Relaxed surfaces of GeS (R-3m)

Miller indices refer to the conventional cell with roughly a = 3.6 Å, c = 22.9 Å. A slab's termination, or an adsorbate's site, needn't be the most stable one. Unless it was free, the lattice is the bulk crystal's, which may come from another functional.

A (0001) slab (4 Ge and 4 S atoms), relaxed in r2SCAN+rVV10:
8
Lattice="3.6028 0 0 -1.8014 3.1201 0 0 0 25.9376" pbc="T T F"
S 0 0 6.95
Ge 1.801 1.04 8.182
Ge 0 2.08 10.174
S 0 0 11.406
S 0 2.08 14.531
Ge 0 0 15.764
Ge 1.801 1.04 17.755
S 0 2.08 18.988
